Relaxed structures from a DFT study of CCCC(C)O adsorbed on Al-terminated θ-CuAl2(001)

They can include metastable forms and reference structures, such as a clean host or a free molecule. Learned potentials proposed many of the starting structures, and made any amorphous part.

A slab (Al64C5Cu24O), relaxed in rev-vdW-DF2 with the first 48 atoms held:
94
Lattice="12.0884 0 0 0 12.0884 0 0 0 22.5" pbc="T T F"
Al 3.979 0.957 6
Al 10.023 0.957 6
Al 0.957 2.065 6
Al 7.001 2.065 6
Al 5.088 3.979 6
Al 11.132 3.979 6
Al 2.065 5.088 6
Al 8.11 5.088 6
Al 3.979 7.001 6
Al 10.023 7.001 6
Al 0.957 8.11 6
Al 7.001 8.11 6
Al 5.088 10.023 6
Al 11.132 10.023 6
Al 2.065 11.132 6
Al 8.11 11.132 6
Cu 0 0 7.218
Cu 6.044 0 7.218
Cu 3.022 3.022 7.218
Cu 9.066 3.022 7.218
Cu 0 6.044 7.218
Cu 6.044 6.044 7.218
Cu 3.022 9.066 7.218
Cu 9.066 9.066 7.218
Al 2.065 0.957 8.435
Al 8.11 0.957 8.435
Al 5.088 2.065 8.435
Al 11.132 2.065 8.435
Al 0.957 3.979 8.435
Al 7.001 3.979 8.435
Al 3.979 5.088 8.435
Al 10.023 5.088 8.435
Al 2.065 7.001 8.435
Al 8.11 7.001 8.435
Al 5.088 8.11 8.435
Al 11.132 8.11 8.435
Al 0.957 10.023 8.435
Al 7.001 10.023 8.435
Al 3.979 11.132 8.435
Al 10.023 11.132 8.435
Cu 0 0 9.653
Cu 6.044 0 9.653
Cu 3.022 3.022 9.653
Cu 9.066 3.022 9.653
Cu 0 6.044 9.653
Cu 6.044 6.044 9.653
Cu 3.022 9.066 9.653
Cu 9.066 9.066 9.653
Al 0.881 2.133 10.739
Al 10.023 0.959 10.777
Al 5.078 3.958 10.82
Al 11.074 4.019 10.849
Al 8.108 5.101 10.814
Al 3.966 6.985 10.804
Al 0.954 8.137 10.774
Al 7.036 8.105 10.8
Al 5.117 9.981 10.755
Al 11.149 10.047 10.79
Al 2.096 11.137 10.823
Al 8.148 11.121 10.827
Al 4.026 1.011 10.907
Al 6.994 2.037 10.908
Al 2.05 5.104 10.867
Al 10.006 7.025 10.881
Cu 6.094 12.027 12.038
Cu 6.051 6.027 12.066
Cu 3.052 9.055 12.102
Cu 0.022 12.086 12.093
Cu 9.01 3.043 12.159
Cu 2.973 3.062 12.162
Cu 12.039 6.111 12.17
Cu 9.161 9.104 12.174
Al 2.082 0.977 12.944
Al 0.743 3.883 13.072
Al 6.859 3.926 13.079
Al 9.862 5.232 13.113
Al 2.051 7.026 13.125
Al 5.203 8.048 13.076
Al 11.486 8.47 13.072
Al 9.979 11.273 13.086
Al 11.028 1.97 13.189
Al 3.95 5.243 13.171
Al 7.996 7.105 13.232
Al 8.157 1.055 13.408
Al 7.178 9.921 13.367
Al 4.222 10.693 13.361
Al 1.326 10.376 13.475
Al 4.674 2.769 13.95
C 5.974 11.351 13.978
C 2.642 11.678 14.419
C 5.968 0.494 14.704
C 3.596 0.352 14.873
O 7.085 1.196 14.886
C 4.697 1.114 15.064

A slab (Al64C5Cu24O), relaxed in rev-vdW-DF2 with the first 48 atoms held:
94
Lattice="12.0884 0 0 0 12.0884 0 0 0 22.5" pbc="T T F"
Al 3.979 0.957 6
Al 10.023 0.957 6
Al 0.957 2.065 6
Al 7.001 2.065 6
Al 5.088 3.979 6
Al 11.132 3.979 6
Al 2.065 5.088 6
Al 8.11 5.088 6
Al 3.979 7.001 6
Al 10.023 7.001 6
Al 0.957 8.11 6
Al 7.001 8.11 6
Al 5.088 10.023 6
Al 11.132 10.023 6
Al 2.065 11.132 6
Al 8.11 11.132 6
Cu 0 0 7.218
Cu 6.044 0 7.218
Cu 3.022 3.022 7.218
Cu 9.066 3.022 7.218
Cu 0 6.044 7.218
Cu 6.044 6.044 7.218
Cu 3.022 9.066 7.218
Cu 9.066 9.066 7.218
Al 2.065 0.957 8.435
Al 8.11 0.957 8.435
Al 5.088 2.065 8.435
Al 11.132 2.065 8.435
Al 0.957 3.979 8.435
Al 7.001 3.979 8.435
Al 3.979 5.088 8.435
Al 10.023 5.088 8.435
Al 2.065 7.001 8.435
Al 8.11 7.001 8.435
Al 5.088 8.11 8.435
Al 11.132 8.11 8.435
Al 0.957 10.023 8.435
Al 7.001 10.023 8.435
Al 3.979 11.132 8.435
Al 10.023 11.132 8.435
Cu 0 0 9.653
Cu 6.044 0 9.653
Cu 3.022 3.022 9.653
Cu 9.066 3.022 9.653
Cu 0 6.044 9.653
Cu 6.044 6.044 9.653
Cu 3.022 9.066 9.653
Cu 9.066 9.066 9.653
Al 9.962 0.918 10.798
Al 0.96 2.066 10.785
Al 6.96 2.051 10.802
Al 5.093 3.958 10.79
Al 11.141 3.973 10.805
Al 2.101 5.114 10.817
Al 8.129 5.082 10.845
Al 4.005 7.008 10.812
Al 0.981 8.129 10.776
Al 5.12 9.997 10.825
Al 11.161 10.018 10.768
Al 8.069 11.101 10.819
Al 3.958 0.961 10.923
Al 10.05 6.994 10.871
Al 7.021 8.108 10.859
Al 2.046 11.133 10.86
Cu 12.043 0.02 12.073
Cu 3.017 3.023 12.127
Cu 9.009 2.997 12.133
Cu 6.096 6.014 12.119
Cu 9.174 9.025 12.141
Cu 3.035 9.056 12.117
Cu 5.97 12.083 12.146
Cu 0.028 6.127 12.162
Al 8.069 0.897 13.123
Al 11.09 2.114 13.064
Al 6.796 3.766 13.061
Al 0.892 4.011 13.08
Al 4.037 5.051 13.145
Al 10.043 5.061 13.143
Al 2.18 6.944 13.106
Al 8.213 6.916 13.117
Al 11.561 8.489 13.07
Al 3.965 11.033 13.149
Al 10.005 11.164 13.101
Al 5.058 7.942 13.218
Al 1.67 1.34 13.333
Al 7.269 10.085 13.262
Al 4.89 1.978 13.545
Al 1.291 10.493 13.55
C 6.006 9.155 14.436
C 2.434 11.955 14.359
C 3.671 0.08 15.038
C 5.223 10.09 15.004
O 4.223 1.318 15.101
C 4.487 11.066 15.353

A slab (Al64C5Cu24O), relaxed in rev-vdW-DF2 with the first 48 atoms held:
94
Lattice="12.0884 0 0 0 12.0884 0 0 0 22.5" pbc="T T F"
Al 3.979 0.957 6
Al 10.023 0.957 6
Al 0.957 2.065 6
Al 7.001 2.065 6
Al 5.088 3.979 6
Al 11.132 3.979 6
Al 2.065 5.088 6
Al 8.11 5.088 6
Al 3.979 7.001 6
Al 10.023 7.001 6
Al 0.957 8.11 6
Al 7.001 8.11 6
Al 5.088 10.023 6
Al 11.132 10.023 6
Al 2.065 11.132 6
Al 8.11 11.132 6
Cu 0 0 7.218
Cu 6.044 0 7.218
Cu 3.022 3.022 7.218
Cu 9.066 3.022 7.218
Cu 0 6.044 7.218
Cu 6.044 6.044 7.218
Cu 3.022 9.066 7.218
Cu 9.066 9.066 7.218
Al 2.065 0.957 8.435
Al 8.11 0.957 8.435
Al 5.088 2.065 8.435
Al 11.132 2.065 8.435
Al 0.957 3.979 8.435
Al 7.001 3.979 8.435
Al 3.979 5.088 8.435
Al 10.023 5.088 8.435
Al 2.065 7.001 8.435
Al 8.11 7.001 8.435
Al 5.088 8.11 8.435
Al 11.132 8.11 8.435
Al 0.957 10.023 8.435
Al 7.001 10.023 8.435
Al 3.979 11.132 8.435
Al 10.023 11.132 8.435
Cu 0 0 9.653
Cu 6.044 0 9.653
Cu 3.022 3.022 9.653
Cu 9.066 3.022 9.653
Cu 0 6.044 9.653
Cu 6.044 6.044 9.653
Cu 3.022 9.066 9.653
Cu 9.066 9.066 9.653
Al 10.031 0.94 10.786
Al 0.944 2.086 10.796
Al 7.038 2.063 10.805
Al 5.124 3.976 10.762
Al 11.108 3.992 10.833
Al 2.067 5.092 10.809
Al 9.953 6.937 10.788
Al 3.96 6.989 10.814
Al 0.917 8.132 10.838
Al 6.995 8.118 10.78
Al 5.091 10.028 10.827
Al 2.083 11.123 10.822
Al 8.132 11.142 10.77
Al 4.013 0.958 10.899
Al 8.079 5.04 10.867
Al 11.124 10.041 10.855
Cu 12.026 6.01 12.136
Cu 6.064 6.058 12.097
Cu 9.047 9.082 12.068
Cu 0.042 12.059 12.082
Cu 6.09 0.094 12.196
Cu 3.125 3.004 12.15
Cu 9.072 2.969 12.173
Cu 2.977 9.05 12.171
Al 11.073 8.081 13.023
Al 8.407 0.65 13.075
Al 2.102 0.931 13.105
Al 11.195 1.979 13.113
Al 5.575 2.521 13.088
Al 0.997 3.885 13.087
Al 3.995 5.112 13.115
Al 2.089 6.898 13.094
Al 5.107 8.156 13.08
Al 6.983 10.064 13.106
Al 3.973 11.153 13.138
Al 7.838 7.366 13.312
Al 1.099 10.171 13.372
Al 10.343 10.883 13.441
Al 10.325 4.663 13.511
Al 7.494 4.498 13.558
C 8.644 5.947 14.388
C 11.607 9.595 14.42
C 9.845 6.156 15.097
C 11.089 8.505 15.093
O 10.668 5.087 15.262
C 10.425 7.442 15.268

A slab (Al64C5Cu24O), relaxed in rev-vdW-DF2 with the first 48 atoms held:
94
Lattice="12.0884 0 0 0 12.0884 0 0 0 22.5" pbc="T T F"
Al 3.979 0.957 6
Al 10.023 0.957 6
Al 0.957 2.065 6
Al 7.001 2.065 6
Al 5.088 3.979 6
Al 11.132 3.979 6
Al 2.065 5.088 6
Al 8.11 5.088 6
Al 3.979 7.001 6
Al 10.023 7.001 6
Al 0.957 8.11 6
Al 7.001 8.11 6
Al 5.088 10.023 6
Al 11.132 10.023 6
Al 2.065 11.132 6
Al 8.11 11.132 6
Cu 0 0 7.218
Cu 6.044 0 7.218
Cu 3.022 3.022 7.218
Cu 9.066 3.022 7.218
Cu 0 6.044 7.218
Cu 6.044 6.044 7.218
Cu 3.022 9.066 7.218
Cu 9.066 9.066 7.218
Al 2.065 0.957 8.435
Al 8.11 0.957 8.435
Al 5.088 2.065 8.435
Al 11.132 2.065 8.435
Al 0.957 3.979 8.435
Al 7.001 3.979 8.435
Al 3.979 5.088 8.435
Al 10.023 5.088 8.435
Al 2.065 7.001 8.435
Al 8.11 7.001 8.435
Al 5.088 8.11 8.435
Al 11.132 8.11 8.435
Al 0.957 10.023 8.435
Al 7.001 10.023 8.435
Al 3.979 11.132 8.435
Al 10.023 11.132 8.435
Cu 0 0 9.653
Cu 6.044 0 9.653
Cu 3.022 3.022 9.653
Cu 9.066 3.022 9.653
Cu 0 6.044 9.653
Cu 6.044 6.044 9.653
Cu 3.022 9.066 9.653
Cu 9.066 9.066 9.653
Al 6.978 8.143 10.737
Al 9.999 0.92 10.775
Al 0.924 2.059 10.827
Al 7.009 2.073 10.777
Al 5.095 3.958 10.789
Al 11.121 3.991 10.796
Al 2.047 5.083 10.846
Al 3.965 6.973 10.818
Al 0.964 8.109 10.784
Al 5.101 10.041 10.775
Al 2.077 11.14 10.788
Al 8.084 11.138 10.842
Al 3.988 0.948 10.891
Al 8.117 5.091 10.894
Al 11.142 10 10.889
Al 10.022 6.986 10.97
Cu 9.099 2.999 12.006
Cu 9.066 9.044 12.059
Cu 3.07 9.064 12.068
Cu 6.074 0.019 12.175
Cu 3.049 2.979 12.176
Cu 6.003 5.931 12.152
Cu 12.027 5.984 12.209
Cu 12.036 12.03 12.152
Al 2.097 0.842 13.101
Al 5.382 2.36 13.061
Al 0.868 3.773 13.078
Al 3.822 5.162 13.097
Al 5.103 8.239 13.056
Al 1.096 10.053 13.127
Al 3.994 11.109 13.141
Al 8.078 1.127 13.183
Al 10.972 1.883 13.219
Al 2.027 7.076 13.17
Al 7.606 7.307 13.227
Al 11.441 8.116 13.323
Al 9.928 11.274 13.316
Al 10.318 4.596 13.434
Al 6.99 10.157 13.406
Al 7.406 4.105 13.502
C 8.848 9.766 14.023
C 8.816 4.928 14.716
C 9.31 8.591 14.73
O 10.63 8.409 14.905
C 8.742 6.187 15.026
C 8.463 7.491 15.009

A slab (Al64C5Cu24O), relaxed in rev-vdW-DF2 with the first 48 atoms held:
94
Lattice="12.0884 0 0 0 12.0884 0 0 0 22.5" pbc="T T F"
Al 3.979 0.957 6
Al 10.023 0.957 6
Al 0.957 2.065 6
Al 7.001 2.065 6
Al 5.088 3.979 6
Al 11.132 3.979 6
Al 2.065 5.088 6
Al 8.11 5.088 6
Al 3.979 7.001 6
Al 10.023 7.001 6
Al 0.957 8.11 6
Al 7.001 8.11 6
Al 5.088 10.023 6
Al 11.132 10.023 6
Al 2.065 11.132 6
Al 8.11 11.132 6
Cu 0 0 7.218
Cu 6.044 0 7.218
Cu 3.022 3.022 7.218
Cu 9.066 3.022 7.218
Cu 0 6.044 7.218
Cu 6.044 6.044 7.218
Cu 3.022 9.066 7.218
Cu 9.066 9.066 7.218
Al 2.065 0.957 8.435
Al 8.11 0.957 8.435
Al 5.088 2.065 8.435
Al 11.132 2.065 8.435
Al 0.957 3.979 8.435
Al 7.001 3.979 8.435
Al 3.979 5.088 8.435
Al 10.023 5.088 8.435
Al 2.065 7.001 8.435
Al 8.11 7.001 8.435
Al 5.088 8.11 8.435
Al 11.132 8.11 8.435
Al 0.957 10.023 8.435
Al 7.001 10.023 8.435
Al 3.979 11.132 8.435
Al 10.023 11.132 8.435
Cu 0 0 9.653
Cu 6.044 0 9.653
Cu 3.022 3.022 9.653
Cu 9.066 3.022 9.653
Cu 0 6.044 9.653
Cu 6.044 6.044 9.653
Cu 3.022 9.066 9.653
Cu 9.066 9.066 9.653
Al 9.995 0.904 10.776
Al 0.939 2.084 10.839
Al 7.015 2.068 10.803
Al 5.093 3.966 10.782
Al 11.119 3.999 10.805
Al 8.09 5.017 10.84
Al 2.041 5.106 10.839
Al 3.96 6.981 10.813
Al 0.947 8.116 10.812
Al 6.968 8.152 10.783
Al 5.1 10.033 10.775
Al 11.136 10.025 10.832
Al 2.109 11.152 10.782
Al 4.006 0.979 10.884
Al 10.007 6.961 10.862
Al 8.081 11.099 10.907
Cu 9.086 2.976 12.055
Cu 5.991 5.984 12.105
Cu 3.082 9.047 12.073
Cu 8.997 9.012 12.101
Cu 0.023 12.056 12.124
Cu 6.06 0.087 12.182
Cu 3.039 3.023 12.173
Cu 12.008 6.086 12.199
Al 8.089 6.831 12.96
Al 5.218 8.186 13.03
Al 2.169 0.849 13.085
Al 8.204 0.959 13.117
Al 11.094 1.99 13.134
Al 5.363 2.407 13.082
Al 0.891 3.907 13.096
Al 3.832 5.207 13.087
Al 1.136 10.059 13.134
Al 4.034 11.072 13.148
Al 1.991 7.112 13.202
Al 10.268 4.737 13.345
Al 11.307 8.236 13.298
Al 10.11 11.234 13.306
Al 6.895 10.203 13.43
Al 7.346 4.162 13.497
C 9.847 9.392 13.994
C 8.7 5.373 14.4
C 8.751 9.079 14.86
O 7.735 9.941 15.019
C 8.681 6.565 15.065
C 8.624 7.785 15.395
